Relaxed structures from a DFT study of interstitial S at the Frank partial of interstitial type in Si (Fd-3m)

They can include metastable forms and reference structures, such as a clean host or a free molecule. Learned potentials proposed many of the starting structures, and made any amorphous part.

The defect in the dipole's cell (SSi624), relaxed in r2SCAN:
625
Lattice="20.0514 -20.3168 -0.0005 20.2121 20.3168 -0.0013 0 0 15.3992" pbc="T T T"
Si 23.089 -12.95 -0.001
Si 25.368 -12.396 0.021
Si 18.666 -9.744 0.027
Si 14.124 -9.149 0.019
Si 20.913 -9.001 0.039
Si 29.977 4.205 0.008
Si 25.565 6.821 0.05
Si 18.801 9.024 0.033
Si 25.579 9.207 0.012
Si 21.049 9.774 0.015
Si 14.324 10.062 0.049
Si 14.33 12.409 0.012
Si 25.382 -10.054 0.052
Si 27.666 -9.524 0.09
Si 27.664 -7.143 0.094
Si 14.136 -6.76 0.051
Si 20.934 -6.651 0.071
Si 29.934 -6.587 0.116
Si 23.215 -5.966 0.081
Si 16.371 -5.893 0.069
Si 29.942 -4.204 0.123
Si 23.26 -3.589 0.107
Si 16.382 -3.514 0.114
Si 25.553 -2.883 0.119
Si 11.798 -2.806 0.123
Si 18.66 -2.737 0.116
Si 21.057 2.749 0.105
Si 27.918 2.838 0.094
Si 23.345 3.525 0.084
Si 16.46 3.605 0.128
Si 23.342 5.912 0.054
Si 16.502 5.982 0.09
Si 9.784 6.556 0.126
Si 18.781 6.672 0.068
Si 12.049 7.136 0.109
Si 12.044 9.516 0.088
Si 25.568 -0.465 0.211
Si 18.713 -0.365 0.174
Si 20.989 0.374 0.16
Si 14.173 2.891 0.158
Si 9.764 4.161 0.175
Si 27.845 0.317 0.315
Si 14.175 0.472 0.271
Si 11.913 -0.293 0.426
Si 8.289 -1.335 1.481
Si 6 -1.134 1.611
Si 31.487 1.424 1.573
Si 33.775 -1.093 1.748
Si 5.947 1.126 1.669
Si 33.755 1.169 1.706
Si 22.071 18.351 1.748
Si 19.776 -19.147 1.792
Si 8.498 -3.628 1.849
Si 35.869 -1.944 1.787
Si 3.837 1.955 1.76
Si 37.856 1.991 1.799
Si 22.125 16.011 1.845
Si 19.922 19.159 1.772
Si 24.125 -16.064 1.882
Si 17.593 -15.983 1.877
Si 19.782 -15.195 1.881
Si 26.451 -13.257 1.944
Si 13.101 -13.173 1.898
Si 19.774 -12.864 1.915
Si 15.285 -12.21 1.911
Si 22.006 -12.14 1.928
Si 15.285 -9.856 1.94
Si 10.811 -9.556 1.908
Si 10.855 -7.18 1.899
Si 6.38 -4.757 1.851
Si 33.331 -4.719 1.891
Si 35.627 -4.243 1.881
Si 31.221 3.706 1.9
Si 6.369 4.736 1.904
Si 33.337 4.823 1.886
Si 28.843 7.235 1.906
Si 22.198 9.033 1.943
Si 28.889 9.613 1.903
Si 24.42 9.904 1.933
Si 17.702 12.161 1.916
Si 24.425 12.259 1.896
Si 19.937 12.887 1.9
Si 26.608 13.236 1.877
Si 13.252 13.266 1.938
Si 19.931 15.218 1.863
Si 28.748 -10.447 2.017
Si 22.023 -9.805 1.961
Si 24.297 -9.182 1.977
Si 17.514 -9.007 1.954
Si 31.008 -7.518 2.02
Si 24.317 -6.818 2.003
Si 17.526 -6.647 1.988
Si 26.598 -6.203 2.02
Si 12.977 -6.022 1.978
Si 19.79 -5.876 1.998
Si 26.635 -3.793 2.039
Si 12.965 -3.587 2.038
Si 19.821 -3.513 2.032
Si 22.112 -2.786 2.035
Si 15.226 -2.733 2.045
Si 24.489 2.75 2.025
Si 19.898 3.53 2.028
Si 26.748 3.619 2.016
Si 19.924 5.895 1.996
Si 26.727 6.06 1.967
Si 13.117 6.197 2.035
Si 22.187 6.669 1.977
Si 15.395 6.828 2.011
Si 8.703 7.491 2.035
Si 15.413 9.193 1.976
Si 17.687 9.824 1.955
Si 10.967 10.425 2.021
Si 28.917 -3.167 2.072
Si 22.146 -0.409 2.082
Si 17.57 0.424 2.105
Si 24.422 0.351 2.111
Si 17.606 2.8 2.053
Si 10.798 3.153 2.133
Si 13.078 3.794 2.074
Si 15.304 -0.339 2.168
Si 28.834 -0.718 2.334
Si 10.872 0.718 2.426
Si 8.82 -0.067 3.342
Si 30.86 0.081 3.34
Si 5.019 -1.922 3.561
Si 32.533 -1.575 3.637
Si 7.147 1.594 3.589
Si 34.698 1.963 3.649
Si 20.768 -18.343 3.725
Si 2.86 -1.159 3.67
Si 36.849 -1.138 3.715
Si 2.85 1.153 3.693
Si 36.839 1.176 3.706
Si 18.93 18.355 3.716
Si 20.848 -16 3.8
Si 23.062 -15.264 3.812
Si 16.488 -15.212 3.8
Si 23.09 -12.951 3.849
Si 16.448 -12.892 3.831
Si 18.659 -12.09 3.841
Si 11.959 -10.214 3.833
Si 9.704 -6.529 3.812
Si 5.176 -4.21 3.768
Si 9.723 -4.141 3.796
Si 32.249 -3.87 3.814
Si 7.451 3.877 3.825
Si 29.967 4.195 3.825
Si 34.533 4.253 3.799
Si 29.992 6.582 3.822
Si 32.129 7.741 3.82
Si 27.739 10.263 3.828
Si 21.047 12.115 3.83
Si 27.781 12.626 3.805
Si 23.257 12.93 3.817
Si 16.616 12.959 3.843
Si 16.645 15.273 3.807
Si 23.219 15.25 3.778
Si 18.859 16.013 3.788
Si 25.368 -12.397 3.87
Si 25.381 -10.054 3.899
Si 18.659 -9.751 3.875
Si 27.665 -9.529 3.937
Si 14.121 -9.153 3.865
Si 20.907 -9.007 3.888
Si 27.658 -7.148 3.942
Si 14.136 -6.763 3.898
Si 20.928 -6.657 3.92
Si 29.924 -6.574 3.947
Si 23.207 -5.973 3.93
Si 16.371 -5.894 3.916
Si 23.328 3.53 3.946
Si 23.337 5.913 3.907
Si 16.502 5.983 3.94
Si 18.782 6.672 3.919
Si 25.57 6.794 3.892
Si 18.8 9.025 3.884
Si 25.581 9.189 3.856
Si 12.05 9.495 3.932
Si 21.049 9.773 3.867
Si 14.326 10.056 3.9
Si 14.338 12.402 3.863
Si 29.937 -4.174 3.97
Si 23.247 -3.597 3.959
Si 16.383 -3.515 3.96
Si 25.535 -2.893 3.973
Si 11.796 -2.807 3.972
Si 18.662 -2.737 3.96
Si 18.712 -0.364 4.016
Si 20.989 0.377 3.998
Si 21.047 2.751 3.958
Si 27.905 2.83 3.954
Si 14.174 2.893 4.009
Si 16.462 3.606 3.978
Si 9.763 4.158 4.024
Si 9.785 6.552 3.974
Si 12.053 7.122 3.957
Si 25.526 -0.468 4.072
Si 14.172 0.473 4.119
Si 27.792 0.295 4.191
Si 11.912 -0.294 4.274
Si 8.29 -1.336 5.33
Si 31.377 1.366 5.317
Si 6.002 -1.134 5.462
Si 5.952 1.126 5.526
Si 33.663 1.158 5.515
Si 19.745 -19.147 5.645
Si 35.82 -1.941 5.627
Si 33.71 -1.105 5.581
Si 3.843 1.953 5.618
Si 37.813 1.984 5.648
Si 22.072 18.353 5.613
Si 19.922 19.16 5.645
Si 24.126 -16.066 5.734
Si 17.575 -15.99 5.717
Si 19.768 -15.202 5.725
Si 13.09 -13.191 5.738
Si 10.855 -7.182 5.746
Si 6.381 -4.761 5.702
Si 33.327 -4.733 5.743
Si 35.62 -4.245 5.726
Si 8.499 -3.629 5.699
Si 31.2 3.661 5.713
Si 33.314 4.801 5.72
Si 24.427 12.255 5.743
Si 26.611 13.231 5.726
Si 19.932 15.218 5.718
Si 22.125 16.013 5.7
Si 26.448 -13.262 5.793
Si 19.765 -12.871 5.761
Si 15.273 -12.22 5.755
Si 21.998 -12.147 5.775
Si 15.278 -9.864 5.786
Si 22.015 -9.813 5.809
Si 10.81 -9.559 5.754
Si 24.29 -9.193 5.825
Si 17.506 -9.014 5.801
Si 31.01 -7.547 5.838
Si 17.519 -6.654 5.836
Si 12.977 -6.023 5.826
Si 19.78 -5.884 5.846
Si 6.369 4.732 5.754
Si 19.925 5.896 5.848
Si 26.726 6.049 5.819
Si 22.189 6.67 5.831
Si 28.84 7.231 5.753
Si 22.198 9.034 5.795
Si 15.413 9.193 5.83
Si 28.888 9.608 5.751
Si 17.687 9.821 5.809
Si 24.423 9.899 5.777
Si 17.703 12.158 5.774
Si 19.936 12.887 5.754
Si 13.251 13.255 5.787
Si 28.745 -10.458 5.864
Si 24.306 -6.83 5.852
Si 26.587 -6.221 5.869
Si 26.618 -3.813 5.889
Si 12.965 -3.589 5.886
Si 19.808 -3.521 5.88
Si 28.899 -3.183 5.922
Si 22.094 -2.796 5.885
Si 15.226 -2.734 5.892
Si 22.109 -0.418 5.93
Si 17.564 0.424 5.948
Si 24.475 2.74 5.88
Si 17.605 2.801 5.905
Si 19.898 3.531 5.885
Si 26.737 3.603 5.878
Si 13.079 3.794 5.926
Si 13.117 6.198 5.889
Si 15.394 6.828 5.863
Si 8.701 7.483 5.883
Si 10.966 10.405 5.85
Si 15.301 -0.339 6.013
Si 24.37 0.34 5.962
Si 10.798 3.153 5.984
Si 28.798 -0.73 6.189
Si 10.877 0.717 6.275
Si 8.828 -0.07 7.191
Si 30.815 0.102 7.162
Si 5.026 -1.923 7.412
Si 7.159 1.595 7.44
Si 32.472 -1.575 7.483
Si 2.87 -1.157 7.524
Si 2.837 1.155 7.544
Si 36.767 1.174 7.548
Si 34.607 1.945 7.483
Si 20.75 -18.345 7.573
Si 20.837 -16.005 7.646
Si 16.478 -15.221 7.641
Si 5.177 -4.211 7.618
Si 9.726 -4.141 7.645
Si 36.789 -1.14 7.568
Si 34.522 4.243 7.632
Si 23.22 15.247 7.629
Si 18.85 16.016 7.637
Si 18.886 18.361 7.57
Si 23.053 -15.27 7.66
Si 23.081 -12.96 7.697
Si 16.44 -12.9 7.674
Si 25.36 -12.41 7.717
Si 18.651 -12.099 7.687
Si 11.959 -10.216 7.679
Si 25.369 -10.072 7.747
Si 18.651 -9.76 7.722
Si 14.12 -9.155 7.713
Si 20.897 -9.019 7.736
Si 14.134 -6.764 7.747
Si 9.707 -6.529 7.661
Si 32.233 -3.881 7.658
Si 7.453 3.879 7.676
Si 29.972 4.178 7.656
Si 29.998 6.572 7.662
Si 25.574 6.803 7.739
Si 32.129 7.739 7.661
Si 18.8 9.024 7.737
Si 25.584 9.194 7.703
Si 21.049 9.774 7.718
Si 27.746 10.261 7.679
Si 21.048 12.115 7.682
Si 14.331 12.406 7.72
Si 27.786 12.624 7.656
Si 23.26 12.926 7.665
Si 16.609 12.965 7.696
Si 16.635 15.28 7.658
Si 27.654 -9.551 7.784
Si 27.643 -7.178 7.788
Si 20.914 -6.669 7.768
Si 29.924 -6.655 7.762
Si 23.191 -5.993 7.779
Si 16.368 -5.897 7.765
Si 29.938 -4.298 7.755
Si 23.224 -3.617 7.807
Si 16.377 -3.518 7.809
Si 25.508 -2.928 7.823
Si 11.799 -2.806 7.822
Si 18.653 -2.741 7.809
Si 20.958 0.372 7.844
Si 21.051 2.747 7.814
Si 27.905 2.802 7.808
Si 23.34 3.528 7.81
Si 16.459 3.605 7.828
Si 23.343 5.912 7.76
Si 16.502 5.982 7.791
Si 9.785 6.556 7.825
Si 18.781 6.672 7.771
Si 12.05 7.134 7.809
Si 12.044 9.513 7.787
Si 14.324 10.06 7.753
Si 25.457 -0.501 7.904
Si 18.692 -0.367 7.863
Si 14.173 2.892 7.86
Si 9.766 4.161 7.875
Si 27.697 0.246 8.007
Si 14.178 0.473 7.971
Si 11.916 -0.293 8.125
Si 8.298 -1.336 9.18
Si 31.29 1.362 9.174
Si 6.011 -1.134 9.311
Si 5.958 1.127 9.369
Si 33.58 1.156 9.374
Si 19.717 -19.145 9.49
Si 8.502 -3.63 9.548
Si 35.752 -1.924 9.493
Si 33.62 -1.101 9.452
Si 3.849 1.956 9.459
Si 37.775 1.981 9.483
Si 22.121 16.012 9.547
Si 22.065 18.354 9.455
Si 19.913 19.161 9.483
Si 24.125 -16.062 9.582
Si 17.564 -15.994 9.562
Si 19.759 -15.209 9.574
Si 26.448 -13.257 9.644
Si 13.096 -13.181 9.581
Si 19.752 -12.881 9.609
Si 15.278 -12.219 9.601
Si 21.986 -12.163 9.624
Si 15.279 -9.862 9.634
Si 10.816 -9.555 9.604
Si 10.857 -7.18 9.595
Si 6.383 -4.761 9.55
Si 33.315 -4.714 9.598
Si 35.608 -4.234 9.576
Si 31.208 3.675 9.557
Si 6.369 4.736 9.604
Si 33.32 4.809 9.554
Si 28.87 7.223 9.609
Si 22.199 9.034 9.644
Si 28.897 9.603 9.603
Si 24.425 9.897 9.625
Si 17.699 12.163 9.625
Si 24.43 12.254 9.592
Si 19.934 12.889 9.603
Si 26.612 13.232 9.575
Si 13.241 13.27 9.643
Si 19.926 15.221 9.567
Si 28.743 -10.45 9.719
Si 21.997 -9.834 9.659
Si 24.27 -9.224 9.673
Si 17.506 -9.017 9.65
Si 30.998 -7.515 9.713
Si 24.273 -6.874 9.7
Si 17.516 -6.656 9.686
Si 26.547 -6.278 9.717
Si 12.98 -6.021 9.676
Si 19.776 -5.891 9.698
Si 26.564 -3.9 9.73
Si 12.967 -3.587 9.736
Si 19.8 -3.526 9.729
Si 28.868 -3.407 9.664
Si 22.082 -2.809 9.736
Si 15.229 -2.733 9.745
Si 24.502 2.738 9.744
Si 19.893 3.529 9.733
Si 26.773 3.633 9.717
Si 19.924 5.894 9.697
Si 26.737 6.066 9.663
Si 13.116 6.202 9.738
Si 22.187 6.671 9.679
Si 15.394 6.83 9.714
Si 8.701 7.489 9.735
Si 15.411 9.195 9.681
Si 17.685 9.825 9.659
Si 10.96 10.428 9.715
Si 28.665 -1.075 9.797
Si 22.074 -0.424 9.767
Si 24.318 0.336 9.787
Si 17.57 0.423 9.807
Si 17.603 2.8 9.755
Si 10.799 3.155 9.834
Si 13.078 3.797 9.776
Si 15.305 -0.339 9.869
Si 10.878 0.719 10.126
Si 30.493 -0.063 10.803
Si 8.828 -0.068 11.042
Si 5.027 -1.923 11.256
Si 7.156 1.596 11.289
Si 34.582 1.966 11.312
Si 20.759 -18.341 11.402
Si 32.344 -1.502 11.36
Si 2.871 -1.157 11.364
Si 36.792 -1.131 11.401
Si 2.844 1.155 11.38
Si 36.752 1.183 11.402
Si 18.887 18.364 11.411
Si 20.838 -16 11.493
Si 23.055 -15.265 11.51
Si 16.48 -15.22 11.493
Si 23.084 -12.953 11.547
Si 16.435 -12.9 11.527
Si 18.646 -12.107 11.539
Si 11.985 -10.17 11.533
Si 9.708 -6.53 11.512
Si 5.177 -4.211 11.465
Si 9.727 -4.142 11.496
Si 32.223 -3.835 11.511
Si 7.452 3.88 11.525
Si 30.126 4.342 11.542
Si 34.518 4.26 11.476
Si 30.084 6.686 11.54
Si 32.19 7.804 11.519
Si 27.745 10.262 11.525
Si 21.049 12.115 11.529
Si 27.786 12.625 11.503
Si 23.26 12.926 11.513
Si 16.605 12.973 11.546
Si 23.221 15.247 11.475
Si 16.625 15.291 11.508
Si 18.844 16.019 11.487
Si 25.364 -12.4 11.571
Si 25.375 -10.059 11.601
Si 18.64 -9.771 11.575
Si 27.66 -9.533 11.641
Si 14.141 -9.131 11.565
Si 20.884 -9.04 11.589
Si 27.648 -7.154 11.648
Si 14.144 -6.748 11.599
Si 20.891 -6.7 11.622
Si 23.159 -6.047 11.632
Si 16.377 -5.887 11.617
Si 23.329 3.531 11.644
Si 23.341 5.914 11.605
Si 16.502 5.982 11.641
Si 18.781 6.671 11.619
Si 25.572 6.8 11.585
Si 18.801 9.024 11.585
Si 25.585 9.192 11.553
Si 12.043 9.515 11.639
Si 21.049 9.774 11.566
Si 14.322 10.064 11.603
Si 14.327 12.411 11.568
Si 29.914 -6.579 11.651
Si 29.92 -4.192 11.662
Si 23.171 -3.697 11.655
Si 16.386 -3.511 11.662
Si 25.427 -3.021 11.664
Si 11.799 -2.807 11.672
Si 18.662 -2.736 11.664
Si 25.258 -0.647 11.716
Si 18.71 -0.364 11.724
Si 20.985 0.375 11.71
Si 21.048 2.748 11.658
Si 14.173 2.893 11.71
Si 28.071 3.198 11.684
Si 16.46 3.605 11.678
Si 9.765 4.162 11.725
Si 9.784 6.557 11.676
Si 12.049 7.136 11.659
Si 27.517 -0.643 11.758
Si 14.177 0.473 11.823
Si 11.915 -0.293 11.976
Si 28.976 1.088 12.175
Si 8.294 -1.336 13.029
Si 6.006 -1.134 13.159
Si 5.952 1.127 13.217
Si 19.747 -19.143 13.32
Si 35.754 -1.905 13.318
Si 33.616 -1.065 13.266
Si 33.791 1.198 13.321
Si 3.842 1.956 13.305
Si 37.815 1.991 13.313
Si 22.074 18.353 13.296
Si 19.925 19.163 13.32
Si 24.125 -16.063 13.431
Si 17.574 -15.984 13.414
Si 19.77 -15.198 13.424
Si 10.857 -7.176 13.449
Si 6.382 -4.76 13.399
Si 33.305 -4.704 13.442
Si 35.598 -4.218 13.427
Si 8.501 -3.629 13.397
S 31.647 1.604 13.407
Si 33.41 4.86 13.449
Si 24.429 12.254 13.441
Si 19.935 12.888 13.449
Si 26.612 13.232 13.423
Si 19.929 15.22 13.411
Si 22.123 16.012 13.394
Si 26.449 -13.257 13.494
Si 13.12 -13.14 13.455
Si 19.766 -12.867 13.46
Si 15.301 -12.199 13.465
Si 22.002 -12.142 13.476
Si 15.289 -9.847 13.491
Si 22.021 -9.807 13.51
Si 10.816 -9.549 13.457
Si 24.3 -9.181 13.529
Si 17.515 -9.006 13.506
Si 17.522 -6.647 13.54
Si 12.981 -6.019 13.528
Si 31.29 3.812 13.513
Si 6.369 4.736 13.454
Si 19.925 5.894 13.546
Si 26.721 6.097 13.531
Si 22.188 6.671 13.527
Si 28.854 7.252 13.455
Si 22.199 9.034 13.493
Si 15.411 9.194 13.527
Si 28.892 9.624 13.457
Si 17.686 9.824 13.506
Si 24.425 9.898 13.475
Si 17.7 12.161 13.468
Si 13.239 13.278 13.489
Si 28.745 -10.449 13.569
Si 30.997 -7.509 13.565
Si 24.324 -6.816 13.555
Si 26.611 -6.181 13.574
Si 19.782 -5.883 13.551
Si 26.656 -3.757 13.579
Si 12.968 -3.586 13.588
Si 19.812 -3.518 13.586
Si 28.963 -3.121 13.639
Si 22.099 -2.801 13.587
Si 15.23 -2.732 13.595
Si 22.127 -0.414 13.641
Si 24.504 2.744 13.553
Si 17.606 2.8 13.605
Si 19.896 3.53 13.581
Si 26.75 3.68 13.588
Si 13.077 3.797 13.625
Si 13.115 6.203 13.588
Si 15.394 6.829 13.562
Si 8.702 7.49 13.586
Si 10.961 10.433 13.565
Si 15.307 -0.339 13.719
Si 24.397 0.337 13.673
Si 17.573 0.423 13.658
Si 10.797 3.155 13.684
Si 28.897 -0.651 13.842
Si 10.874 0.718 13.976
Si 8.823 -0.068 14.892
Si 30.885 0.171 15.042
Si 5.024 -1.922 15.106
Si 7.15 1.595 15.138
Si 2.868 -1.157 15.213
Si 36.817 -1.137 15.237
Si 2.842 1.156 15.23
Si 34.767 1.991 15.238
Si 18.907 18.356 15.244
Si 20.757 -18.34 15.254
Si 20.841 -15.999 15.345
Si 5.177 -4.211 15.314
Si 9.725 -4.139 15.346
Si 32.532 -1.537 15.254
Si 36.887 1.174 15.26
Si 23.221 15.247 15.324
Si 16.633 15.287 15.348
Si 18.853 16.014 15.333
Si 23.058 -15.263 15.359
Si 16.519 -15.198 15.359
Si 16.461 -12.88 15.386
Si 18.671 -12.083 15.393
Si 11.961 -10.206 15.385
Si 9.707 -6.526 15.363
Si 32.238 -3.847 15.374
Si 7.451 3.879 15.375
Si 34.57 4.277 15.373
Si 29.999 6.598 15.371
Si 32.138 7.75 15.377
Si 27.741 10.273 15.38
Si 21.049 12.115 15.378
Si 27.783 12.633 15.356
Si 23.26 12.926 15.363
Si 16.608 12.97 15.387
